Relaxed surfaces of PdTa15Ag16O47F (P1)

Miller indices refer to the conventional cell with roughly a = 11.1 Å, b = 11.1 Å, c = 11.1 Å, alpha = 59.3°, beta = 59.3°, gamma = 59.3°. A slab's termination, or an adsorbate's site, needn't be the most stable one. Unless it was free, the lattice is the bulk crystal's, which may come from another functional.

A (110) slab (32 Ag, 2 F, 94 O, 2 Pd and 30 Ta atoms), relaxed in r2SCAN with the first 64 atoms held:
160
Lattice="11.0192 0 0 -0.0009 11.1355 0 0 0 30.7504" pbc="T T F"
O 1.216 1.628 13.178
O 6.716 1.636 13.209
O 1.565 4.416 13.211
Ta 5.477 5.62 13.24
O 1.213 7.197 13.204
O 6.693 7.181 13.246
O 1.554 9.976 13.18
O 7.063 9.976 13.206
Ta 0.001 0.057 13.343
O 7.056 4.446 13.254
Ta 5.521 0.063 13.383
Ta 2.765 2.837 13.432
Ta 8.273 2.85 13.44
Ta 0.018 5.627 13.381
Ta 2.769 8.412 13.433
Ta 8.268 8.399 13.439
O 3.967 1.289 13.641
O 9.477 1.292 13.634
O 9.823 4.071 13.645
O 9.477 6.853 13.647
O 4.309 9.638 13.648
O 9.816 9.638 13.631
O 4.329 4.079 13.682
O 3.978 6.842 13.674
O 0.33 0.098 15.327
Ag 2.783 0.095 15.385
O 5.82 0.096 15.386
Ag 8.262 0.09 15.389
Ag 0.002 2.896 15.4
O 2.449 2.874 15.391
Ag 5.513 2.901 15.423
O 7.959 2.89 15.398
O 0.321 5.664 15.389
Ag 2.792 5.67 15.425
F 5.86 5.664 15.407
Ag 8.331 5.658 15.404
Ag 0.005 8.438 15.386
Ag 5.513 8.434 15.41
O 7.959 8.444 15.398
O 2.447 8.451 15.391
O 9.8 1.679 17.124
O 3.941 4.493 17.143
O 4.333 7.283 17.132
O 9.819 7.253 17.143
O 3.961 10.046 17.144
O 9.477 10.028 17.119
Ta 0.005 0.127 17.228
O 4.304 1.684 17.151
O 9.478 4.467 17.151
Ta 5.515 0.122 17.32
Ta 0.011 5.691 17.321
Ta 2.778 2.937 17.364
Ta 8.225 2.936 17.384
Pd 5.501 5.697 17.421
Ta 8.241 8.437 17.379
Ta 2.782 8.459 17.365
O 7.058 1.347 17.578
O 1.538 1.356 17.563
O 1.204 4.132 17.587
O 6.697 4.115 17.631
O 1.549 6.921 17.592
O 7.084 6.891 17.617
O 1.21 9.707 17.557
O 6.72 9.701 17.582
O 0.472 5.595 7.432
O 5.971 5.599 7.413
O 6.056 0.029 7.498
Ag 2.696 5.586 7.558
Ag 8.197 5.592 7.551
Ag 8.243 0.023 7.658
O 9.565 1.441 9.037
O 3.991 4.209 9.041
O 9.506 4.224 9.033
O 4.007 6.986 9.045
O 9.521 6.974 9.03
O 9.541 9.762 9.044
O 4.101 1.452 9.121
Ta 5.498 5.592 9.133
O 4.079 9.749 9.121
Ta 5.461 0.025 9.182
Ta 11.014 5.594 9.154
Pd 10.986 0.025 9.411
O 1.401 1.415 9.63
Ta 2.78 2.756 9.64
O 1.329 4.132 9.613
O 6.841 4.138 9.624
O 1.347 7.027 9.625
O 6.861 7.012 9.648
Ta 2.781 8.424 9.641
O 1.375 9.74 9.626
O 6.898 1.447 9.7
Ta 8.319 2.785 9.656
Ta 8.313 8.393 9.658
O 6.872 9.703 9.681
Ag 2.783 0.034 11.3
Ag 8.187 0.048 11.348
Ag 5.608 2.805 11.326
Ag 0.113 2.898 11.326
Ag 2.667 5.611 11.295
Ag 8.299 5.601 11.327
Ag 0.106 8.388 11.311
O 5.147 5.576 11.418
Ag 5.617 8.476 11.36
O 5.2 0.017 11.47
O 10.55 0.013 11.456
O 3.178 2.832 11.457
O 8.715 2.839 11.465
O 10.704 5.584 11.463
O 3.177 8.349 11.458
O 8.713 8.346 11.465
Ag 2.627 0.092 19.318
Ag 8.272 0.091 19.333
O 5.049 0.165 19.281
O 10.657 0.158 19.267
Ag 10.996 2.845 19.326
O 3.114 2.958 19.331
O 8.608 3.005 19.313
Ag 8.18 5.639 19.345
O 4.977 5.735 19.268
O 10.624 5.737 19.335
O 3.111 8.496 19.335
Ag 5.514 8.471 19.348
O 8.6 8.488 19.311
Ag 10.987 8.554 19.342
Ag 5.493 2.939 19.369
Ag 2.63 5.649 19.39
Ta 5.561 0.163 21.041
O 1.444 1.529 20.96
O 6.919 1.548 21.009
Ta 5.485 5.728 21.049
O 6.9 7.076 21.043
O 1.449 9.925 20.966
O 6.959 9.966 21.042
Ta 11.006 0.155 21.143
O 6.933 4.428 21.095
Ta 10.997 5.726 21.134
O 1.45 4.397 21.198
O 1.436 7.063 21.219
O 9.724 1.579 21.538
Ta 2.778 2.94 21.486
Ta 8.308 2.963 21.512
Ta 2.786 8.498 21.479
Ta 8.304 8.482 21.506
O 9.744 9.855 21.556
O 4.284 1.513 21.721
O 4.277 4.313 21.696
O 9.805 4.324 21.747
O 4.259 7.112 21.716
O 9.781 7.112 21.733
O 4.308 9.907 21.674
Ag 2.765 0.149 23.241
F 0.379 0.173 23.16
O 2.349 2.677 23.245
Ag 0.088 2.79 23.21
Ag 5.586 2.921 23.179
O 7.782 2.899 23.231
Ag 5.576 8.544 23.178
O 7.767 8.524 23.223
Ag 0.108 8.68 23.202
O 2.376 8.805 23.242

A (010) slab (32 Ag, 2 F, 94 O, 2 Pd and 30 Ta atoms), relaxed in r2SCAN with the first 90 atoms held:
160
Lattice="11.049 0 0 5.4856 9.6906 0 0 0 32.7583" pbc="T T F"
Ag 10.972 0.184 11.74
Ag 8.246 4.98 11.736
O 3.082 0.111 11.756
O 8.567 0.145 11.757
O 5.795 4.983 11.759
O 11.363 4.988 11.757
Ag 13.746 5.005 11.759
O 1.486 2.426 12.012
O 7.003 2.469 12
O 4.262 7.327 12.01
F 9.781 7.293 12.021
Ta 11.009 3.412 12.841
Ta 13.715 8.202 12.825
Ta 5.442 3.39 12.904
Ta 8.067 8.315 12.95
O 9.452 4.285 13.746
O 12.189 9.118 13.745
O 3.922 4.285 13.752
O 6.626 9.167 13.755
O 7.909 6.61 13.942
Ag 2.697 1.805 14.038
O 5.139 1.753 13.982
Ag 8.227 1.782 13.999
O 10.657 1.783 14.003
Ag 5.434 6.619 14.016
Ag 11.015 6.602 14.047
O 13.419 6.61 13.985
O 9.442 8.885 14.236
O 6.688 4.09 14.269
O 12.212 4.092 14.269
O 14.934 8.956 14.264
Ta 5.484 0.164 15.126
Ta 8.232 5.027 15.122
Ta 10.898 0.228 15.208
Ta 13.713 5.038 15.159
O 1.452 1.108 16.007
O 6.99 1.102 16.001
O 4.217 5.95 15.984
O 9.746 5.948 15.993
O 3.018 3.423 16.264
Ag 5.434 3.445 16.253
O 8.531 3.435 16.281
Ag 10.977 3.43 16.264
Ag 13.715 8.248 16.253
O 5.734 8.281 16.271
Ag 8.175 8.282 16.272
O 11.288 8.272 16.278
O 4.209 0.884 16.478
O 6.986 5.789 16.478
O 12.503 5.753 16.521
O 9.72 0.929 16.563
Ta 2.714 1.829 17.404
Ta 8.161 1.858 17.432
Ta 5.432 6.635 17.401
Ta 10.939 6.682 17.425
O 6.619 2.756 18.217
O 12.193 2.726 18.262
O 9.418 7.578 18.267
O 14.941 7.58 18.263
O 2.363 0.203 18.497
Ag 5.433 0.245 18.518
O 7.876 0.215 18.522
Ag 10.986 0.215 18.54
O 5.088 5.042 18.481
O 10.635 5.05 18.505
Ag 13.759 5.036 18.525
Ag 8.18 5.079 18.498
O 3.901 2.508 18.808
O 9.419 2.544 18.798
O 6.659 7.381 18.774
O 12.186 7.367 18.79
Pd 5.472 3.441 19.6
Ta 10.977 3.46 19.648
Ta 13.719 8.313 19.645
Ta 8.153 8.33 19.668
O 6.997 4.396 20.459
O 12.525 4.387 20.5
O 9.708 9.239 20.506
O 15.231 9.236 20.51
Ag 2.696 1.868 20.763
O 5.814 1.876 20.784
Ag 8.196 1.893 20.787
O 11.294 1.871 20.787
Ag 5.43 6.677 20.755
O 8.503 6.724 20.785
O 14.066 6.69 20.783
Ag 10.908 6.762 20.768
O 9.761 4.215 21.038
O 6.939 9.047 21.027
O 12.471 9.005 21.039
Ag 6.635 2.45 6.885
O 7.974 4.33 6.922
O 0.099 0.046 7.037
Ag 12.911 7.836 7.027
O 6.318 0.139 7.056
O 13.527 5.668 7.175
O 4.774 3.692 7.478
Ag 11.569 5.37 7.864
Ta 3.438 4.494 8.321
Ta 8.132 4.836 8.626
Ta 5.512 0.032 8.722
Ta 10.795 0.11 8.742
O 9.253 1.145 9.106
O 9.883 5.372 9.138
O 10.841 7.921 9.122
O 3.869 0.849 9.165
O 6.876 6.12 9.22
O 2.451 3.205 9.316
O 4.985 8.066 9.447
O 7.745 3.35 9.642
Ag 8.459 8.027 9.602
O 4.13 5.526 9.715
O 1.206 0.756 9.774
O 6.683 0.737 9.929
Pd 11.237 6.407 10.406
Ta 2.746 1.764 10.63
Ta 8.279 1.756 10.717
Ta 5.474 6.603 10.662
O 9.777 2.647 11.494
O 4.212 2.653 11.479
O 7.017 7.535 11.468
O 12.569 7.463 11.501
Ag 10.94 9.628 11.799
F 4.222 4.176 21.126
Ta 8.206 4.995 21.819
Ta 5.495 0.313 21.855
Ta 10.988 0.265 21.903
Ta 13.503 5.227 21.966
O 9.511 1.364 22.696
O 12.13 6.2 22.726
O 6.812 6.27 22.717
O 3.85 1.05 22.796
O 4.953 8.333 22.91
O 2.126 3.558 23.014
Ag 8.148 8.362 23.05
O 7.711 3.601 23.08
O 1.159 0.877 23.232
O 9.437 5.776 23.248
O 10.803 8.463 23.178
O 6.466 1.285 23.421
O 3.725 5.824 23.412
Ag 13.519 8.161 23.37
Ta 5.414 6.661 23.921
Ta 2.673 1.998 23.966
Ag 5.868 3.312 24.025
Ta 8.312 1.591 24.111
Ta 10.656 6.797 24.18
O 4.076 2.945 24.903
O 14.077 9.657 24.915
O 5.896 5.073 25.011
Ag 10.906 0.204 25.419
Ag 13.668 4.676 25.413
O 11.722 5.752 25.352
O 5.874 7.659 25.395
O 8.884 2.688 25.471
Ag 10.345 4.13 25.525
O 9.456 7.447 25.495
O 1.969 1.402 25.624
Ag 7.855 5.866 25.649
Ag 8.369 9.209 25.726
